Relaxed structures: I4/mmm In(110) on P4/nmm CuMnAs(001)

5 cells of In(110) on 4 of CuMnAs(001), with [1-13] along [100]; the film is strained by +2.1% and +1.2% in the plane and −2.8% along its normal. The learned potential PET-MAD placed the film on the substrate, for up to three pairs of terminations. DFT then relaxed up to 6 Å on each side of the interface, with the rest of the substrate held and the rest of the film rigid, and the same atoms of each slab alone.

The interface (As16Cu16In25Mn16), relaxed in r2SCAN+rVV10:
73
Lattice="7.5535 0 0 0 7.5535 0 0 0 35.84" pbc="T T F"
As 0 0 6.824
As 3.777 0 6.824
As 0 3.777 6.824
As 3.777 3.777 6.824
Mn 1.888 1.888 7.299
Mn 5.665 1.888 7.299
Mn 1.888 5.665 7.299
Mn 5.665 5.665 7.299
Mn 0 0 9.308
Mn 3.777 0 9.308
Mn 0 3.777 9.308
Mn 3.777 3.777 9.308
As 1.888 1.888 9.783
As 5.665 1.888 9.783
As 1.888 5.665 9.783
As 5.665 5.665 9.783
Cu 1.888 0 11.438
Cu 5.665 0 11.438
Cu 0 1.888 11.438
Cu 3.777 1.888 11.438
Cu 1.888 3.777 11.438
Cu 5.665 3.777 11.438
Cu 0 5.665 11.438
Cu 3.777 5.665 11.438
As 0.002 0.002 13.09
As 3.776 0.001 13.089
As 0.003 3.776 13.093
As 3.776 3.776 13.091
Mn 1.888 1.887 13.583
Mn 5.665 1.89 13.584
Mn 1.89 5.666 13.586
Mn 5.669 5.668 13.557
Mn 0.015 0.017 15.58
Mn 3.761 0.017 15.576
Mn 0.017 3.764 15.584
Mn 3.762 3.764 15.58
As 5.671 5.673 16.017
As 1.882 1.889 16.07
As 5.664 1.887 16.067
As 1.896 5.667 16.07
Cu 5.655 0.008 17.619
Cu 5.663 3.771 17.593
Cu 0.011 5.676 17.598
Cu 3.783 5.676 17.605
Cu 3.78 1.873 17.72
Cu 7.533 1.872 17.744
Cu 1.908 3.795 17.741
Cu 1.89 7.55 17.738
In 4.073 4.018 19.645
In 7.301 4.038 19.62
In 3.98 7.328 19.673
In 7.348 7.268 19.664
In 1.875 1.957 19.769
In 2.794 5.481 22.047
In 4.264 2.437 22.207
In 5.679 7.092 22.207
In 1.214 0.703 22.344
In 7.368 3.966 22.479
In 3.555 0.142 24.594
In 6.576 1.653 24.594
In 2.044 3.164 24.594
In 5.065 4.675 24.594
In 0.533 6.185 24.594
In 1.289 0.891 26.864
In 4.311 2.401 26.864
In 7.332 3.912 26.864
In 2.8 5.423 26.864
In 5.822 6.933 26.864
In 3.556 0.141 29.156
In 6.577 1.651 29.156
In 2.045 3.162 29.156
In 5.066 4.673 29.156
In 0.534 6.184 29.156

The strained slab of I4/mmm In(110) alone (In25), relaxed in r2SCAN+rVV10:
25
Lattice="7.5535 0 0 0 7.5535 0 0 0 22.4" pbc="T T F"
In 3.545 0.19 6.443
In 6.566 1.7 6.443
In 2.034 3.211 6.443
In 5.055 4.722 6.443
In 0.523 6.232 6.443
In 1.279 0.944 8.835
In 4.3 2.455 8.835
In 7.321 3.966 8.835
In 2.789 5.476 8.835
In 5.811 6.987 8.835
In 3.545 0.189 11.2
In 6.566 1.7 11.2
In 2.034 3.21 11.2
In 5.056 4.721 11.2
In 0.524 6.232 11.2
In 1.28 0.937 13.47
In 4.301 2.448 13.47
In 7.322 3.958 13.47
In 2.79 5.469 13.47
In 5.812 6.98 13.47
In 3.546 0.187 15.761
In 6.567 1.698 15.761
In 2.035 3.208 15.761
In 5.057 4.719 15.761
In 0.524 6.23 15.761

The interface (As16Cu16In25Mn16), relaxed in r2SCAN+rVV10:
73
Lattice="7.5535 0 0 0 7.5535 0 0 0 35.84" pbc="T T F"
Cu 1.888 0 6.762
Cu 5.665 0 6.762
Cu 0 1.888 6.762
Cu 3.777 1.888 6.762
Cu 1.888 3.777 6.762
Cu 5.665 3.777 6.762
Cu 0 5.665 6.762
Cu 3.777 5.665 6.762
As 0 0 8.417
As 3.777 0 8.417
As 0 3.777 8.417
As 3.777 3.777 8.417
Mn 1.888 1.888 8.891
Mn 5.665 1.888 8.891
Mn 1.888 5.665 8.891
Mn 5.665 5.665 8.891
Mn 0 0 10.901
Mn 3.777 0 10.901
Mn 0 3.777 10.901
Mn 3.777 3.777 10.901
As 1.888 1.888 11.375
As 5.665 1.888 11.375
As 1.888 5.665 11.375
As 5.665 5.665 11.375
Cu 5.671 0.002 13.028
Cu 0 1.882 13.028
Cu 3.778 1.88 13.018
Cu 1.877 3.775 13.018
Cu 5.672 3.777 13.018
Cu 3.777 5.673 13.016
Cu 7.551 5.67 13.026
Cu 1.882 7.552 13.026
As 3.776 3.778 14.624
As 7.552 0 14.684
As 7.549 3.777 14.662
As 3.777 7.553 14.659
Mn 1.879 5.648 15.147
Mn 1.901 1.882 15.153
Mn 5.664 1.905 15.161
Mn 5.649 5.673 15.161
Mn 3.768 3.781 17.132
Mn 0.03 3.792 17.184
Mn 7.534 7.538 17.216
Mn 3.779 7.551 17.181
As 1.845 1.903 17.626
As 5.637 1.881 17.642
As 5.684 5.61 17.645
As 1.93 5.71 17.62
In 3.458 1.642 19.877
In 0.172 0.128 20.036
In 6.372 3.32 19.956
In 1.674 4.45 20.027
In 4.567 6.338 20.054
In 4.037 3.922 22.223
In 5.577 0.996 22.317
In 1.068 2.26 22.299
In 6.916 5.506 22.312
In 2.337 6.843 22.291
In 0.22 0.129 24.645
In 3.242 1.64 24.645
In 6.263 3.151 24.645
In 1.731 4.662 24.645
In 4.753 6.172 24.645
In 5.509 0.877 26.915
In 0.977 2.388 26.915
In 3.998 3.899 26.915
In 7.019 5.41 26.915
In 2.487 6.92 26.915
In 0.221 0.128 29.206
In 3.243 1.638 29.206
In 6.264 3.149 29.206
In 1.732 4.66 29.206
In 4.753 6.17 29.206
